Relaxed structures: P4/nmm AgLaOS(001) on Cmcm Ta3N5(001)

5 cells of AgLaOS(001) on 4 of Ta3N5(001), with [100] along [100]; the film is strained by +1.1% and −4.4% in the plane and +2.1% along its normal. The learned potential PET-MAD placed the film on the substrate, for up to three pairs of terminations. DFT then relaxed up to 6 Å on each side of the interface, with the rest of the substrate held and the rest of the film rigid, and the same atoms of each slab alone.

The interface (20 Ag, 20 La, 100 N, 20 O, 20 S and 60 Ta atoms), relaxed in r2SCAN+rVV10:
240
Lattice="3.874 0 0 0 20.4808 0 0 0 57.6" pbc="T T F"
N 1.934 2.02 7.101
N 3.871 7.14 7.101
N 1.934 12.26 7.101
N 3.871 17.38 7.101
Ta 3.871 1.461 7.367
Ta 1.934 6.581 7.367
Ta 3.871 11.702 7.367
Ta 1.934 16.822 7.367
N 1.935 4.817 7.824
N 3.872 9.937 7.824
N 1.935 15.057 7.824
N 3.872 20.177 7.824
Ta 1.936 3.241 8.927
Ta 3.873 8.361 8.927
Ta 1.936 13.481 8.927
Ta 3.873 18.601 8.927
N 3.873 2.507 9.036
N 1.936 7.627 9.036
N 3.873 12.748 9.036
N 1.936 17.868 9.036
N 1.939 4.658 10.434
N 0.002 9.778 10.434
N 1.939 14.898 10.434
N 0.002 20.018 10.434
N 1.937 1.987 10.838
N 3.873 7.107 10.838
N 1.937 12.227 10.838
N 3.873 17.347 10.838
Ta 0.002 1.381 11.036
Ta 1.94 6.501 11.036
Ta 0.002 11.621 11.036
Ta 1.94 16.741 11.036
Ta 1.937 3.752 12.248
Ta 0 8.872 12.248
Ta 1.937 13.992 12.248
Ta 0 19.112 12.248
N 0 3.158 12.388
N 1.937 8.278 12.388
N 0 13.398 12.388
N 1.937 18.518 12.388
N 0 0.482 12.856
N 1.937 5.602 12.856
N 0 10.722 12.856
N 1.937 15.842 12.856
Ta 0 2.016 14.2
N 1.937 2.694 14.2
Ta 1.937 7.136 14.2
N 0 7.814 14.2
Ta 0 12.257 14.2
N 1.937 12.934 14.2
Ta 1.937 17.377 14.2
N 0 18.054 14.2
N 0 0.482 15.544
N 1.937 5.602 15.544
N 0 10.722 15.544
N 1.937 15.842 15.544
N 0 3.158 16.011
N 1.937 8.278 16.011
N 0 13.398 16.011
N 1.937 18.518 16.011
Ta 1.937 3.752 16.151
Ta 0 8.872 16.151
Ta 1.937 13.992 16.151
Ta 0 19.112 16.151
Ta 0 1.369 17.384
Ta 1.937 6.489 17.384
Ta 0 11.609 17.384
Ta 1.937 16.729 17.384
N 1.937 1.963 17.524
N 0 7.083 17.524
N 1.937 12.203 17.524
N 0 17.323 17.524
N 1.937 4.639 17.992
N 0 9.759 17.992
N 1.937 14.879 17.992
N 0 19.999 17.992
N 0 2.426 19.336
Ta 1.937 3.104 19.336
N 1.937 7.547 19.336
Ta 0 8.224 19.336
N 0 12.667 19.336
Ta 1.937 13.344 19.336
N 1.937 17.787 19.336
Ta 0 18.464 19.336
N 1.937 4.639 20.68
N 0 9.759 20.68
N 1.937 14.879 20.68
N 0 19.999 20.68
N 1.937 1.963 21.147
N 0 7.083 21.147
N 1.937 12.203 21.147
N 0 17.323 21.147
Ta 0 1.369 21.287
Ta 1.937 6.489 21.287
Ta 0 11.609 21.287
Ta 1.937 16.729 21.287
Ta 1.937 3.752 22.52
Ta 0 8.872 22.52
Ta 1.937 13.992 22.52
Ta 0 19.112 22.52
N 0 3.158 22.66
N 1.937 8.278 22.66
N 0 13.398 22.66
N 1.937 18.518 22.66
N 0 0.482 23.128
N 1.937 5.602 23.128
N 0 10.722 23.128
N 1.937 15.842 23.128
Ta 0 2.016 24.472
N 1.937 2.694 24.472
Ta 1.937 7.136 24.472
N 0 7.814 24.472
Ta 0 12.257 24.472
N 1.937 12.934 24.472
Ta 1.937 17.377 24.472
N 0 18.054 24.472
N 0 0.482 25.816
N 1.937 5.602 25.816
N 0 10.722 25.816
N 1.937 15.842 25.816
N 0 3.158 26.283
N 1.937 8.278 26.283
N 0 13.398 26.283
N 1.937 18.518 26.283
Ta 1.937 3.752 26.423
Ta 0 8.872 26.423
Ta 1.937 13.992 26.423
Ta 0 19.112 26.423
Ta 3.872 1.431 27.631
Ta 1.928 6.492 27.647
Ta 0.009 11.615 27.65
Ta 1.932 16.708 27.619
N 1.932 1.979 27.814
N 3.861 7.088 27.801
N 1.949 12.212 27.828
N 3.867 17.336 27.826
N 3.855 9.768 28.242
N 1.944 14.863 28.24
N 1.946 4.641 28.25
N 0.018 20.048 28.258
N 1.922 17.923 29.546
N 3.861 2.448 29.627
N 1.906 7.564 29.6
Ta 3.85 8.265 29.637
Ta 3.848 18.666 29.649
Ta 1.915 3.153 29.7
N 0.032 12.609 29.681
Ta 1.964 13.298 29.689
N 1.929 14.961 30.794
N 0.048 9.849 30.853
N 1.871 4.706 30.951
Ta 1.936 16.755 31.139
N 3.758 20.09 31.053
N 3.861 17.291 31.33
N 1.923 1.937 31.374
Ta 1.911 6.494 31.401
N 3.818 7.09 31.393
Ta 3.842 1.447 31.464
Ta 0.052 11.53 31.536
N 1.992 12.207 31.537
Ag 2.278 19.485 32.657
Ag 0.708 4.242 32.921
Ag 2.305 14.166 32.866
Ag 0.282 8.722 33.026
Ag 0.163 16.601 33.387
S 1.625 6.472 33.91
S 0.054 2.14 33.974
S 0.184 10.851 34.137
S 0.658 18.839 34.411
S 0.315 14.525 34.545
La 2.333 0.327 35.945
La 2.363 4.395 35.949
La 2.329 8.565 35.956
La 2.282 12.599 35.965
La 2.29 16.719 36.06
O 2.326 2.393 37.189
O 0.411 4.43 37.203
O 2.343 6.47 37.18
O 0.391 8.51 37.214
O 2.31 10.549 37.209
O 2.338 18.773 37.246
O 0.394 0.36 37.262
O 0.359 12.585 37.296
O 2.305 14.666 37.254
O 0.373 16.725 37.317
La 0.385 2.378 38.503
La 0.385 6.474 38.503
La 0.385 10.57 38.503
La 0.385 14.666 38.503
La 0.385 18.762 38.503
S 2.323 0.331 40.063
S 2.323 4.427 40.063
S 2.323 8.523 40.063
S 2.323 12.619 40.063
S 2.323 16.715 40.063
Ag 2.323 2.378 41.778
Ag 2.323 6.474 41.778
Ag 2.323 10.57 41.778
Ag 2.323 14.666 41.778
Ag 2.323 18.762 41.778
Ag 0.386 0.33 41.895
Ag 0.386 4.426 41.895
Ag 0.386 8.522 41.895
Ag 0.386 12.618 41.895
Ag 0.386 16.714 41.895
S 0.386 2.379 43.61
S 0.386 6.475 43.61
S 0.386 10.571 43.61
S 0.386 14.667 43.61
S 0.386 18.763 43.61
La 2.323 0.33 45.175
La 2.323 4.426 45.175
La 2.323 8.522 45.175
La 2.323 12.618 45.175
La 2.323 16.715 45.175
O 2.322 2.377 46.433
O 2.322 6.473 46.433
O 2.322 10.569 46.433
O 2.322 14.665 46.433
O 2.322 18.762 46.433
O 0.386 0.329 46.469
O 0.386 4.425 46.469
O 0.386 8.521 46.469
O 0.386 12.617 46.469
O 0.386 16.714 46.469
La 0.384 2.377 47.69
La 0.384 6.473 47.69
La 0.384 10.569 47.69
La 0.384 14.665 47.69
La 0.384 18.762 47.69
S 2.314 0.324 49.383
S 2.314 4.42 49.383
S 2.314 8.516 49.383
S 2.314 12.612 49.383
S 2.314 16.708 49.383
Ag 2.326 2.373 50.553
Ag 2.326 6.469 50.553
Ag 2.326 10.565 50.553
Ag 2.326 14.661 50.553
Ag 2.326 18.758 50.553

The strained slab of P4/nmm AgLaOS(001) alone (20 Ag, 20 La, 20 O and 20 S atoms), relaxed in r2SCAN+rVV10:
80
Lattice="3.874 0 0 0 20.4808 0 0 0 30.72" pbc="T T F"
Ag 0.366 0.357 6.647
Ag 0.366 4.453 6.645
Ag 0.365 8.55 6.647
Ag 0.366 12.646 6.646
Ag 0.365 16.741 6.646
S 0.365 2.405 7.82
S 0.358 6.501 7.82
S 0.362 10.598 7.82
S 0.362 14.694 7.821
S 0.357 18.789 7.82
La 2.299 0.356 9.498
La 2.299 4.452 9.498
La 2.299 8.548 9.498
La 2.299 12.644 9.498
La 2.299 16.74 9.498
O 2.3 2.405 10.74
O 2.299 6.501 10.74
O 2.299 10.597 10.74
O 2.299 14.693 10.74
O 2.299 18.79 10.74
O 0.363 0.356 10.776
O 0.363 4.452 10.776
O 0.363 8.549 10.776
O 0.363 12.645 10.776
O 0.363 16.741 10.776
La 0.362 2.405 12.025
La 0.362 6.501 12.025
La 0.362 10.597 12.025
La 0.362 14.693 12.025
La 0.362 18.789 12.025
S 2.3 0.357 13.585
S 2.3 4.454 13.585
S 2.3 8.55 13.585
S 2.3 12.646 13.585
S 2.3 16.742 13.585
Ag 2.299 2.405 15.3
Ag 2.299 6.501 15.3
Ag 2.299 10.597 15.3
Ag 2.299 14.693 15.3
Ag 2.299 18.789 15.3
Ag 0.363 0.357 15.417
Ag 0.363 4.453 15.417
Ag 0.363 8.549 15.417
Ag 0.363 12.645 15.417
Ag 0.363 16.741 15.417
S 0.363 2.405 17.131
S 0.363 6.502 17.131
S 0.363 10.598 17.131
S 0.363 14.694 17.131
S 0.363 18.79 17.131
La 2.3 0.357 18.696
La 2.3 4.453 18.696
La 2.3 8.549 18.696
La 2.3 12.645 18.696
La 2.3 16.741 18.696
O 0.362 0.356 19.991
O 2.299 2.404 19.954
O 0.362 4.452 19.991
O 2.299 6.5 19.954
O 0.362 8.548 19.991
O 2.299 10.596 19.954
O 0.362 12.644 19.991
O 2.299 14.692 19.954
O 0.362 16.74 19.991
O 2.299 18.788 19.954
La 0.361 2.404 21.211
La 0.361 6.5 21.211
La 0.361 10.596 21.211
La 0.361 14.692 21.211
La 0.361 18.788 21.211
S 2.291 0.35 22.904
S 2.291 4.447 22.904
S 2.291 8.543 22.904
S 2.291 12.639 22.904
S 2.291 16.735 22.904
Ag 2.303 2.4 24.075
Ag 2.303 6.496 24.075
Ag 2.303 10.592 24.075
Ag 2.303 14.688 24.075
Ag 2.303 18.784 24.075
